Relaxed structures from a DFT study of these cases:
- an O vacancy with 2 N in place of 2 O beside it near the interface of amorphous Al2O3 on bixbyite In2O3(001)
- an O vacancy near the interface of amorphous Al2O3 on bixbyite In2O3(001)

They can include metastable forms and reference structures, such as a clean host or a free molecule. Learned potentials proposed many of the starting structures, and made any amorphous part.

A periodic cell (Al44In48N2O135), relaxed in r2SCAN:
229
Lattice="10.1571 0 0 0 10.1571 0 0 0 26.5713" pbc="T T T"
O 9.642 3.206 -0.002
O 6.498 4.008 0.159
O 2 4.512 0.3
O 3.897 9.464 0.359
In 2.685 7.771 0.942
In 7.902 2.689 1.128
In 0.105 4.948 1.095
In 7.619 7.757 1.141
In 0.23 9.838 1.07
In 2.717 2.771 1.247
In 5.303 0.578 1.257
In 5.364 5.432 1.27
O 9.33 1.245 2.107
O 1.199 6.441 2.148
O 6.32 9.099 2.13
O 4.203 4.039 2.236
O 4.01 6.797 2.329
O 1.727 9.175 2.42
O 8.739 4.145 2.488
O 6.797 6.355 2.53
O 9.075 8.67 2.474
O 3.666 1.337 2.554
O 6.506 1.748 2.639
O 1.368 3.635 2.683
In 7.829 0.131 3.33
In 2.648 5.258 3.316
In 9.963 2.696 3.695
In 0.474 7.773 3.652
In 5.502 7.785 3.665
In 4.911 2.689 3.772
In 2.641 0.175 4
In 7.778 5.247 4.066
O 1.327 1.724 4.834
O 6.42 3.713 4.831
O 9.081 6.842 4.811
O 3.981 8.746 4.759
O 8.718 1.3 4.877
O 3.636 4.162 4.904
O 1.71 6.375 4.888
O 6.765 9.22 4.854
O 6.291 6.468 5.236
O 1.216 9.137 5.212
O 4.068 1.365 5.285
O 9.183 4.061 5.27
In 0.12 0.525 6.232
In 2.648 2.743 6.227
In 7.742 2.731 6.236
In 5.18 4.943 6.24
In 0.117 5.631 6.233
In 2.632 7.813 6.221
In 7.719 7.814 6.215
In 5.195 9.994 6.206
O 6.297 1.399 7.177
O 1.224 4.092 7.206
O 4.058 6.485 7.203
O 9.138 9.159 7.186
O 3.592 9.254 7.542
O 1.664 1.333 7.571
O 9.064 1.765 7.65
O 6.752 4.168 7.564
O 8.679 6.4 7.569
O 6.363 8.785 7.625
O 3.971 3.723 7.665
O 1.282 6.869 7.657
In 7.701 0.207 8.411
In 2.626 5.296 8.433
In 5.516 2.746 8.757
In 0.422 2.772 8.756
In 4.803 7.848 8.756
In 9.879 7.827 8.782
In 2.629 0.227 9.096
In 7.69 5.312 9.109
O 6.727 1.331 9.947
O 3.956 1.8 9.88
O 9.033 3.744 9.86
O 6.346 6.894 9.861
O 1.259 8.826 9.882
O 8.64 9.252 9.949
O 1.622 4.219 9.991
O 3.555 6.444 9.968
O 1.184 1.43 10.307
O 6.259 4.119 10.309
O 4.04 9.202 10.32
O 9.103 6.51 10.371
In 5.155 0.584 11.312
In 2.586 2.762 11.281
In 7.702 2.787 11.286
In 0.019 4.945 11.344
In 5.154 5.665 11.275
In 2.584 7.9 11.303
In 7.628 7.861 11.338
In 0.052 10.084 11.292
O 4.021 4.119 12.239
O 9.128 1.483 12.275
O 1.122 6.507 12.401
O 6.185 9.196 12.372
O 3.551 1.377 12.625
O 6.658 6.416 12.634
O 8.981 8.906 12.644
O 6.367 1.864 12.672
O 1.261 3.717 12.746
O 8.623 4.191 12.658
O 3.88 6.895 12.666
O 1.634 9.296 12.667
In 2.6 5.325 13.402
In 7.644 0.286 13.498
In 4.788 2.848 13.789
In 0.281 7.897 13.782
In 9.912 2.741 13.924
In 5.331 7.736 13.928
In 2.765 0.273 14.223
In 7.683 5.303 14.235
O 8.755 7.126 14.748
O 8.995 1.061 14.977
O 3.655 4.522 15.016
O 1.568 1.865 15.111
O 6.325 3.77 15.113
O 6.74 9.174 15.081
N 4.884 1.367 15.305
O 9.266 4.242 15.274
O 6.065 6.338 15.307
N 3.821 8.827 15.3
O 1.05 9.267 15.304
O 1.903 6.613 15.408
Al 7.905 8.104 15.944
Al 5.227 9.871 15.891
Al 10.018 0.197 16.112
Al 2.261 8.199 16.109
Al 5.974 2.433 16.251
Al 2.75 5.322 16.288
Al 5.548 5.053 16.423
O 1.397 4.258 16.704
Al 1.631 2.445 16.756
Al 9.853 4.858 16.777
O 9.113 9.057 16.893
O 4.948 3.488 17.241
O 7.258 4.867 17.357
O 3.986 5.85 17.427
O 9.475 6.45 17.372
O 7.048 7.621 17.37
O 0.626 1.101 17.464
O 7.151 1.982 17.518
O 5.661 9.883 17.574
O 1.56 8.292 17.815
O 9.54 3.757 18.223
Al 7.776 3.443 18.311
Al 7.763 6.312 18.292
Al 9.858 8.038 18.266
O 2.371 2.708 18.389
Al 5.955 8.322 18.545
Al 6.53 0.766 18.749
Al 4.093 3.069 18.67
O 4.261 8.081 18.874
Al 0.812 0.645 19.225
Al 2.628 8.55 19.237
Al 0.877 3.531 19.267
Al 4.108 6.291 19.308
O 6.165 6.412 19.271
O 4.962 1.67 19.43
O 9.825 9.458 19.526
O 8.828 7.049 19.587
O 6.853 9.355 19.642
O 2.472 0.105 19.694
O 4.115 4.453 19.748
O 6.894 3.82 19.765
O 7.749 1.377 20.043
O 0.311 2.082 20.138
O 1.355 4.817 20.185
O 2.444 7.08 20.154
Al 8.308 9.758 20.646
Al 6.152 5.281 20.691
Al 4.003 0.868 20.793
Al 6.574 2.481 20.97
O 4.653 6.322 21.192
Al 8.661 6.796 21.338
Al 1.691 6.028 21.444
O 3.179 2.342 21.534
Al 3.853 4.05 21.48
Al 9.331 2.21 21.557
O 5.606 1.162 21.777
O 5.565 3.896 21.849
O 7.477 5.607 21.795
O 3.79 9.452 21.786
O 7.926 8.362 21.86
O 9.255 0.47 21.99
O 10.141 6.168 22.074
O 7.833 2.865 22.153
Al 4.069 7.66 22.177
O 0.185 3.348 22.512
O 2.562 4.618 22.505
Al 1.865 2.829 22.785
O 2.461 7.261 22.764
O 1.538 0.951 22.977
Al 7.045 4.165 23.155
Al 2.988 10.131 23.205
Al 0.052 0.046 23.406
Al 10.034 4.944 23.397
Al 6.979 8.283 23.388
Al 5.781 1.153 23.519
O 5.258 7.717 23.536
O 0.173 8.542 23.956
O 6.942 10.001 24.026
O 4.149 0.903 24.143
O 6.231 2.695 24.208
O 8.525 4.643 24.213
O 6.204 5.358 24.188
Al 1.819 7.637 24.444
O 8.008 7.365 24.463
O 1.714 3.182 24.574
O 0.94 5.854 24.564
O 2.564 9.286 24.636
O 9.532 1.048 24.771
Al 4.894 6.341 24.883
Al 2.384 4.881 25.209
O 4.157 4.562 25.276
Al 7.561 5.787 25.277
Al 7.973 0.357 25.396
O 3.179 6.774 25.433
Al 9.513 7.775 25.415
Al 0.516 2.262 25.544
Al 5.308 3.251 25.599
Al 3.256 0.443 25.747
O 6.066 6.718 26.298
O 8.654 9.147 26.316
O 4.251 1.997 26.446
O 0.914 8.087 26.351
O 1.631 1.166 26.497
O 6.985 1.163 26.543
O 8.842 6.334 26.565

A periodic cell (Al44In48N2O135), relaxed in r2SCAN:
229
Lattice="10.1571 0 0 0 10.1571 0 0 0 26.5713" pbc="T T T"
O 6.574 4.031 0.13
O 1.965 4.546 0.204
O 3.872 9.427 0.331
In 2.646 7.738 0.938
In 0.097 4.947 1.043
In 7.592 7.725 1.146
In 0.203 9.813 1.083
In 7.881 2.679 1.15
In 2.71 2.812 1.19
In 5.298 5.402 1.185
In 5.265 0.545 1.258
O 9.3 1.224 2.101
O 1.178 6.426 2.131
O 6.298 9.078 2.125
O 4.196 4.014 2.226
O 3.982 6.768 2.297
O 1.707 9.139 2.411
O 3.635 1.327 2.527
O 8.751 4.137 2.481
O 6.75 6.307 2.498
O 9.057 8.64 2.466
O 6.485 1.719 2.626
O 1.362 3.623 2.641
In 7.807 0.105 3.329
In 2.638 5.231 3.304
In 5.488 7.735 3.647
In 9.969 2.677 3.677
In 0.46 7.74 3.651
In 4.89 2.66 3.757
In 2.637 0.145 3.978
In 7.762 5.214 4.04
O 3.973 8.704 4.738
O 1.324 1.696 4.822
O 6.415 3.67 4.81
O 9.074 6.801 4.798
O 6.759 9.174 4.842
O 8.722 1.264 4.86
O 3.624 4.124 4.895
O 1.701 6.338 4.874
O 6.288 6.427 5.219
O 1.218 9.103 5.201
O 4.061 1.318 5.266
O 9.181 4.026 5.253
In 0.121 0.487 6.217
In 2.654 2.693 6.22
In 7.747 2.691 6.218
In 5.187 4.892 6.225
In 0.119 5.58 6.223
In 2.635 7.767 6.21
In 7.718 7.769 6.2
In 5.191 9.947 6.194
O 6.304 1.352 7.141
O 1.23 4.038 7.201
O 4.062 6.43 7.18
O 9.146 9.111 7.176
O 6.766 4.125 7.54
O 3.597 9.198 7.532
O 1.676 1.273 7.575
O 9.082 1.723 7.632
O 8.688 6.36 7.554
O 1.29 6.813 7.646
O 6.369 8.733 7.612
O 3.987 3.657 7.655
In 7.717 0.154 8.382
In 2.639 5.229 8.42
In 5.534 2.69 8.746
In 4.816 7.785 8.743
In 0.459 2.696 8.759
In 9.892 7.779 8.774
In 2.617 0.148 9.1
In 7.707 5.272 9.087
O 9.077 3.686 9.848
O 6.759 1.277 9.885
O 3.956 1.721 9.881
O 3.579 6.37 9.933
O 6.36 6.846 9.865
O 1.262 8.757 9.89
O 1.669 4.12 9.992
O 8.663 9.215 9.956
O 6.317 4.08 10.264
O 4.03 9.132 10.308
O 1.177 1.355 10.357
O 9.123 6.45 10.355
In 7.762 2.736 11.232
In 5.143 0.527 11.277
In 2.639 2.655 11.338
In 0.091 4.885 11.296
In 5.186 5.578 11.265
In 2.606 7.792 11.271
In 7.648 7.826 11.326
In 0.03 10.011 11.335
O 4.081 4.009 12.179
O 6.202 9.153 12.296
O 9.106 1.397 12.429
O 6.32 1.91 12.444
O 1.164 6.411 12.36
O 6.722 6.374 12.647
O 3.937 6.803 12.617
O 1.616 9.178 12.643
O 8.731 4.136 12.652
O 8.982 8.822 12.714
O 3.563 1.274 12.79
O 1.318 3.611 12.77
In 2.674 5.228 13.393
In 7.479 0.263 13.483
In 0.341 7.773 13.778
In 4.914 2.693 13.853
In 9.977 2.746 13.944
In 5.354 7.634 13.95
In 7.862 5.335 14.157
In 2.717 10.067 14.232
O 3.801 4.237 14.838
O 8.923 6.984 14.928
N 5.948 1.226 15.009
O 6.925 8.945 15.031
O 6.837 3.647 15.119
O 2.146 6.327 15.235
N 4.072 8.847 15.213
O 8.909 1.234 15.262
O 6.095 6.154 15.317
O 1.462 1.458 15.358
O 9.45 4.235 15.373
O 1.071 8.948 15.406
Al 7.351 2.06 15.78
Al 5.485 9.838 15.78
Al 8.063 8.081 16.003
Al 0.085 0.197 16.159
Al 6.086 4.736 16.295
Al 3.135 5.064 16.28
O 1.633 4.092 16.553
Al 1.861 7.502 16.581
Al 0.074 4.957 16.768
Al 1.619 2.375 16.901
O 9.164 9.114 16.962
O 4.676 4.088 17.155
O 0.262 6.653 17.265
O 7.547 4.919 17.416
O 7.093 7.644 17.398
O 5.728 9.976 17.513
O 7.392 2.129 17.558
O 3.127 6.327 17.583
O 0.529 1.186 17.653
O 1.519 8.693 17.953
Al 9.931 8.148 18.347
O 9.844 4.027 18.396
Al 7.509 6.336 18.443
O 2.45 2.815 18.505
Al 8.071 3.517 18.453
Al 5.91 8.447 18.521
Al 4.194 3.261 18.617
Al 6.574 0.891 18.691
O 4.236 8.265 19.029
Al 3.818 6.456 19.302
O 5.979 6.527 19.265
Al 2.619 8.808 19.302
Al 0.737 0.731 19.368
O 5.021 1.835 19.369
Al 1.117 3.636 19.519
O 8.829 6.982 19.453
O 6.854 9.461 19.605
O 6.926 3.949 19.712
O 4.217 4.614 19.715
O 9.778 9.514 19.671
O 2.449 0.327 19.804
O 7.738 1.491 20.027
O 2.175 7.295 20.084
O 0.303 2.224 20.251
O 1.85 4.765 20.646
Al 5.923 5.311 20.624
Al 8.243 9.888 20.682
Al 3.967 1.038 20.79
Al 6.532 2.593 20.924
O 4.373 6.364 21.211
Al 8.53 6.854 21.256
Al 1.568 6.366 21.445
O 3.115 2.468 21.526
Al 3.649 4.265 21.517
O 5.581 1.244 21.738
Al 9.344 2.32 21.684
O 7.28 5.747 21.697
O 5.464 3.954 21.787
O 7.879 8.43 21.813
O 3.759 9.513 21.777
O 9.171 0.577 22.05
O 10.023 6.194 21.961
O 7.811 3.016 22.098
Al 4.021 7.753 22.23
O 0.249 3.43 22.603
O 2.368 7.344 22.743
O 1.489 0.961 22.944
Al 1.933 2.832 22.946
Al 6.925 4.245 23.1
O 2.84 4.485 23.099
Al 2.937 0.006 23.194
Al 0.01 0.069 23.42
Al 9.963 5.011 23.384
Al 6.944 8.325 23.367
Al 5.729 1.2 23.491
O 5.227 7.78 23.529
O 0.114 8.556 23.934
O 6.901 10.044 23.998
O 4.102 0.931 24.119
O 8.432 4.71 24.136
O 6.17 2.748 24.165
O 6.114 5.412 24.153
O 7.958 7.387 24.429
O 0.895 5.865 24.502
Al 1.754 7.656 24.489
O 2.515 9.309 24.618
O 1.721 3.019 24.713
O 9.491 1.037 24.795
Al 4.864 6.382 24.915
Al 2.441 4.809 25.048
Al 7.495 5.802 25.264
O 3.154 6.78 25.334
Al 7.922 0.355 25.4
Al 9.454 7.778 25.398
Al 0.471 2.2 25.623
Al 5.343 3.231 25.645
O 4.233 4.614 25.581
Al 3.22 0.437 25.751
O 6.061 6.758 26.285
O 0.893 8.05 26.296
O 8.615 9.146 26.317
O 4.236 1.97 26.436
O 6.922 1.191 26.514
O 8.809 6.339 26.525
O 1.585 1.098 26.562
O 9.589 3.196 26.568

A periodic cell (Al44In48N2O135), relaxed in r2SCAN:
229
Lattice="10.1571 0 0 0 10.1571 0 0 0 26.5713" pbc="T T T"
O 6.511 4.032 0.123
O 1.969 4.526 0.252
O 3.884 9.464 0.341
In 2.674 7.766 0.948
In 7.882 2.689 1.119
In 0.093 4.955 1.077
In 7.605 7.75 1.141
In 0.214 9.832 1.066
In 5.289 0.568 1.248
In 2.709 2.794 1.225
In 5.343 5.427 1.245
O 9.311 1.238 2.087
O 1.196 6.438 2.134
O 6.307 9.091 2.125
O 4.2 4.03 2.224
O 4.001 6.785 2.321
O 1.716 9.162 2.405
O 3.652 1.333 2.535
O 8.738 4.134 2.476
O 6.786 6.335 2.515
O 9.071 8.657 2.464
O 6.499 1.736 2.619
O 1.362 3.633 2.665
In 7.817 0.115 3.322
In 2.648 5.241 3.312
In 0.467 7.752 3.649
In 9.968 2.674 3.679
In 5.505 7.755 3.661
In 4.902 2.667 3.761
In 2.648 0.148 3.985
In 7.774 5.218 4.053
O 3.98 8.711 4.746
O 1.33 1.694 4.822
O 6.425 3.674 4.812
O 9.085 6.805 4.798
O 6.772 9.183 4.845
O 8.729 1.265 4.858
O 3.635 4.125 4.895
O 1.708 6.344 4.876
O 6.296 6.43 5.224
O 1.226 9.103 5.201
O 4.072 1.322 5.268
O 9.188 4.025 5.253
In 0.128 0.484 6.219
In 2.66 2.691 6.221
In 7.754 2.689 6.222
In 5.195 4.892 6.231
In 0.129 5.58 6.224
In 2.641 7.766 6.215
In 7.727 7.769 6.204
In 5.197 9.949 6.202
O 6.313 1.349 7.145
O 1.235 4.032 7.197
O 4.066 6.427 7.18
O 9.155 9.106 7.178
O 6.77 4.118 7.54
O 3.604 9.193 7.535
O 1.684 1.266 7.574
O 9.087 1.715 7.63
O 8.693 6.352 7.552
O 1.296 6.808 7.646
O 6.375 8.729 7.614
O 3.994 3.652 7.655
In 7.724 0.146 8.387
In 2.642 5.22 8.421
In 4.822 7.776 8.746
In 0.465 2.684 8.759
In 5.535 2.679 8.75
In 9.896 7.767 8.777
In 2.619 0.135 9.104
In 7.714 5.258 9.088
O 9.076 3.665 9.843
O 6.758 1.261 9.89
O 3.961 1.704 9.88
O 3.584 6.357 9.93
O 6.364 6.829 9.86
O 1.266 8.742 9.892
O 1.673 4.104 9.986
O 8.666 9.199 9.956
O 6.321 4.062 10.263
O 4.033 9.115 10.311
O 1.178 1.336 10.356
O 9.128 6.434 10.352
In 7.759 2.712 11.236
In 5.145 0.508 11.285
In 2.643 2.633 11.338
In 0.091 4.862 11.292
In 5.186 5.557 11.263
In 2.608 7.772 11.273
In 7.651 7.807 11.326
In 0.034 9.991 11.34
O 4.086 3.985 12.172
O 6.204 9.129 12.3
O 9.103 1.369 12.428
O 1.164 6.389 12.353
O 6.327 1.881 12.465
O 8.724 4.111 12.635
O 6.721 6.353 12.636
O 3.938 6.778 12.615
O 1.614 9.151 12.647
O 8.984 8.8 12.715
O 3.566 1.242 12.782
O 1.31 3.587 12.753
In 2.673 5.2 13.381
In 7.476 0.227 13.501
In 0.339 7.742 13.779
In 4.908 2.652 13.87
In 9.976 2.71 13.93
In 5.357 7.612 13.947
In 7.853 5.302 14.141
In 2.728 10.025 14.23
O 3.75 4.164 14.825
O 8.913 6.955 14.909
N 5.923 1.179 15.041
O 6.829 3.61 15.123
O 6.929 8.911 15.052
O 2.149 6.287 15.23
N 4.074 8.806 15.214
O 8.895 1.196 15.262
O 1.448 1.413 15.302
O 9.431 4.207 15.333
O 6.088 6.118 15.299
O 1.076 8.9 15.422
Al 7.334 2.02 15.786
Al 5.483 9.782 15.822
Al 8.071 8.04 16.017
Al 0.074 0.15 16.144
Al 6.103 4.72 16.299
Al 3.108 5.005 16.268
O 1.6 4.031 16.521
Al 1.829 7.438 16.593
Al 0.049 4.909 16.735
Al 1.645 2.312 16.845
O 9.175 9.075 16.972
O 4.678 4.066 17.117
O 0.219 6.607 17.233
O 7.547 4.886 17.425
O 7.121 7.588 17.414
O 0.569 1.126 17.62
O 7.374 2.074 17.565
O 3.01 6.223 17.61
O 5.71 9.88 17.564
O 1.537 8.603 18
O 9.821 3.96 18.337
O 2.491 2.748 18.436
Al 8.058 3.466 18.445
Al 9.951 8.107 18.368
Al 7.613 6.306 18.464
Al 4.223 3.22 18.573
Al 5.918 8.324 18.606
Al 6.576 0.824 18.704
O 4.213 8.088 19.049
Al 0.767 0.686 19.34
O 5.043 1.812 19.371
Al 1.118 3.59 19.404
Al 3.543 6.323 19.361
O 6.193 6.582 19.41
Al 2.633 8.743 19.364
O 8.937 6.934 19.478
O 6.852 9.428 19.646
O 6.957 3.92 19.727
O 4.296 4.588 19.655
O 9.789 9.495 19.659
O 2.48 0.289 19.794
O 7.769 1.466 20.041
O 0.333 2.192 20.203
O 2.145 7.286 20.234
O 1.903 4.8 20.36
Al 5.972 5.314 20.631
Al 8.273 9.83 20.687
Al 3.974 1.019 20.785
Al 6.523 2.571 20.92
O 4.331 6.29 21.217
Al 8.607 6.786 21.28
Al 3.686 4.253 21.418
O 3.13 2.478 21.516
Al 9.293 2.276 21.592
Al 1.695 6.171 21.619
O 5.575 1.229 21.736
O 7.342 5.681 21.748
O 5.462 3.948 21.786
O 7.933 8.369 21.819
O 3.771 9.506 21.778
O 9.195 0.544 22.035
O 10.091 6.12 22.009
O 7.784 2.957 22.116
Al 4.026 7.735 22.209
O 0.182 3.397 22.526
Al 1.865 2.864 22.836
O 2.563 4.68 22.763
O 2.415 7.37 22.832
O 1.514 0.979 22.943
Al 6.958 4.233 23.102
Al 2.956 0.005 23.201
Al 0.033 0.079 23.415
Al 9.979 4.963 23.413
Al 6.972 8.295 23.357
Al 5.757 1.189 23.485
O 5.247 7.75 23.503
O 0.127 8.57 23.952
O 6.928 10.025 23.983
O 4.133 0.923 24.123
O 6.184 2.736 24.167
O 8.453 4.671 24.177
O 6.141 5.397 24.167
O 7.973 7.368 24.444
Al 1.772 7.704 24.525
O 1.692 3.14 24.615
O 0.872 5.886 24.563
O 2.512 9.354 24.649
O 9.514 1.057 24.788
Al 4.855 6.362 24.897
Al 2.363 4.875 25.132
Al 7.506 5.789 25.275
Al 7.947 0.355 25.383
O 4.148 4.593 25.353
O 3.154 6.809 25.417
Al 9.471 7.766 25.4
Al 0.491 2.254 25.581
Al 5.297 3.264 25.591
Al 3.244 0.472 25.751
O 6.041 6.738 26.29
O 0.899 8.076 26.319
O 8.629 9.146 26.308
O 4.238 2.004 26.433
O 1.61 1.167 26.529
O 6.952 1.177 26.512
O 8.809 6.338 26.549
O 9.603 3.223 26.557

A periodic cell (Al44In48N2O135, charge +1, net moment 1 μB), relaxed in r2SCAN:
229
Lattice="10.1571 0 0 0 10.1571 0 0 0 26.5713" pbc="T T T"
O 6.501 4.057 0.118
O 1.967 4.539 0.28
O 3.882 9.492 0.339
In 2.679 7.791 0.955
In 7.878 2.712 1.118
In 0.085 4.977 1.089
In 7.604 7.772 1.146
In 0.215 9.854 1.068
In 5.293 0.587 1.246
In 2.708 2.801 1.24
In 5.347 5.447 1.257
O 9.312 1.257 2.092
O 1.2 6.454 2.138
O 6.307 9.109 2.135
O 4.206 4.044 2.232
O 4.005 6.803 2.331
O 1.718 9.181 2.41
O 3.661 1.345 2.545
O 8.74 4.145 2.484
O 6.794 6.349 2.525
O 9.074 8.674 2.469
O 6.505 1.752 2.622
O 1.367 3.643 2.683
In 7.821 0.129 3.323
In 2.656 5.251 3.311
In 0.473 7.765 3.648
In 9.975 2.676 3.682
In 5.517 7.763 3.667
In 4.912 2.677 3.762
In 2.663 0.153 3.989
In 7.782 5.221 4.06
O 1.342 1.693 4.829
O 6.438 3.669 4.835
O 9.1 6.806 4.8
O 3.997 8.719 4.758
O 8.738 1.263 4.872
O 3.647 4.13 4.907
O 1.72 6.348 4.876
O 6.787 9.188 4.857
O 6.31 6.43 5.237
O 1.245 9.101 5.209
O 4.1 1.326 5.28
O 9.195 4.02 5.262
In 0.145 0.479 6.219
In 2.678 2.689 6.218
In 7.769 2.679 6.231
In 5.212 4.884 6.237
In 0.149 5.573 6.21
In 2.663 7.763 6.207
In 7.746 7.768 6.205
In 5.223 9.951 6.207
O 6.332 1.339 7.203
O 1.249 4.025 7.202
O 4.086 6.421 7.181
O 9.174 9.103 7.184
O 8.716 6.336 7.55
O 3.638 9.183 7.544
O 1.711 1.26 7.578
O 9.101 1.704 7.648
O 6.782 4.097 7.567
O 1.324 6.797 7.641
O 6.406 8.731 7.631
O 4.014 3.639 7.675
In 7.745 0.144 8.413
In 2.663 5.212 8.406
In 4.855 7.764 8.733
In 9.928 7.755 8.745
In 0.488 2.674 8.753
In 5.559 2.668 8.775
In 2.68 0.139 9.093
In 7.757 5.214 9.083
O 6.396 6.787 9.836
O 4.019 1.689 9.926
O 9.096 3.622 9.874
O 3.615 6.342 9.923
O 1.312 8.73 9.865
O 6.784 1.24 9.99
O 1.702 4.097 9.987
O 8.706 9.184 9.953
O 1.24 1.327 10.343
O 6.36 4.017 10.318
O 9.166 6.407 10.329
O 4.086 9.108 10.33
In 5.212 5.55 11.236
In 2.641 7.764 11.246
In 5.186 0.483 11.349
In 2.665 2.636 11.321
In 7.77 2.678 11.3
In 0.112 4.84 11.278
In 7.705 7.754 11.271
In 0.121 9.957 11.288
O 4.125 3.977 12.178
O 1.179 6.387 12.323
O 6.294 9.09 12.303
O 9.222 1.349 12.395
O 8.741 4.093 12.65
O 6.749 6.342 12.609
O 3.965 6.771 12.592
O 1.658 9.131 12.644
O 6.447 1.75 12.728
O 9.084 8.73 12.659
O 3.604 1.268 12.799
O 1.344 3.596 12.753
In 7.742 0.092 13.403
In 2.672 5.237 13.352
In 0.413 7.702 13.815
In 10.002 2.732 13.929
In 4.865 2.753 13.851
In 5.4 7.641 13.87
In 7.863 5.326 14.133
In 2.697 10.063 14.218
O 3.743 4.28 14.821
O 8.864 7.039 14.873
O 6.751 3.64 15.082
N 4.123 8.848 15.073
O 6.943 9.125 15.078
O 8.785 1.198 15.194
O 2.054 6.363 15.205
N 5.578 1.364 15.35
O 1.366 1.458 15.275
O 9.362 4.205 15.334
O 6.13 6.193 15.28
O 1.065 8.952 15.435
Al 7.278 2.067 15.756
Al 5.42 9.78 15.886
Al 8.024 8.094 16.016
Al 0.035 0.171 16.149
Al 6.067 4.784 16.28
Al 3.04 5.048 16.263
O 1.537 4.061 16.462
Al 1.71 7.426 16.64
Al 10.129 4.915 16.742
Al 1.594 2.353 16.836
O 9.139 9.112 16.974
O 4.639 4.133 17.104
O 0.114 6.623 17.22
O 7.518 4.908 17.409
O 7.076 7.623 17.406
O 7.32 2.089 17.53
O 0.534 1.155 17.607
O 2.881 6.231 17.609
O 5.633 9.874 17.606
O 1.48 8.609 18.02
O 9.779 3.965 18.321
O 2.455 2.804 18.4
Al 8.009 3.469 18.443
Al 9.891 8.157 18.4
Al 7.602 6.337 18.452
Al 4.198 3.258 18.558
Al 6.523 0.842 18.715
Al 5.868 8.314 18.657
O 4.151 8.044 19.037
Al 0.738 0.726 19.342
O 5 1.838 19.347
Al 1.091 3.638 19.392
Al 3.36 6.279 19.395
O 6.211 6.626 19.432
Al 2.605 8.768 19.376
O 8.916 6.971 19.482
O 6.916 3.954 19.713
O 4.275 4.612 19.651
O 6.807 9.455 19.664
O 9.744 9.549 19.655
O 2.455 0.326 19.771
O 7.733 1.509 20.004
O 0.318 2.239 20.198
O 1.886 4.923 20.245
O 2.075 7.361 20.281
Al 5.947 5.356 20.628
Al 8.236 9.866 20.697
Al 3.95 1.054 20.78
Al 6.508 2.611 20.92
O 4.283 6.301 21.222
Al 8.584 6.815 21.291
Al 3.7 4.286 21.427
O 3.108 2.523 21.494
Al 9.289 2.315 21.605
O 5.557 1.266 21.723
O 7.32 5.707 21.749
Al 1.669 6.21 21.65
O 5.454 3.979 21.787
O 7.915 8.401 21.823
O 3.747 9.535 21.765
O 9.174 0.583 22.028
O 10.066 6.144 22.021
O 7.774 2.993 22.102
Al 4.006 7.76 22.21
O 0.17 3.432 22.525
O 2.506 4.716 22.689
Al 1.851 2.897 22.83
O 1.5 1.01 22.931
O 2.406 7.4 22.858
Al 6.951 4.266 23.105
Al 2.939 0.03 23.2
Al 0.018 0.109 23.412
Al 9.97 4.99 23.429
Al 6.956 8.323 23.365
Al 5.745 1.218 23.478
O 5.231 7.777 23.498
O 0.115 8.602 23.955
O 6.917 10.057 23.979
O 4.119 0.957 24.111
O 6.175 2.766 24.158
O 8.441 4.696 24.183
O 6.131 5.427 24.17
O 7.96 7.396 24.448
Al 1.764 7.74 24.547
O 1.683 3.183 24.608
O 0.871 5.908 24.574
O 2.501 9.389 24.654
O 9.507 1.091 24.784
Al 4.843 6.389 24.902
Al 2.345 4.908 25.174
O 4.127 4.616 25.322
Al 7.494 5.815 25.282
Al 7.94 0.384 25.381
O 3.144 6.839 25.444
Al 9.458 7.799 25.404
Al 0.487 2.284 25.581
Al 5.284 3.294 25.583
Al 3.241 0.503 25.751
O 6.031 6.761 26.297
O 0.89 8.104 26.323
O 8.62 9.177 26.312
O 4.233 2.031 26.432
O 1.606 1.198 26.53
O 6.945 1.205 26.512
O 9.598 3.252 26.56
O 8.803 6.365 26.552
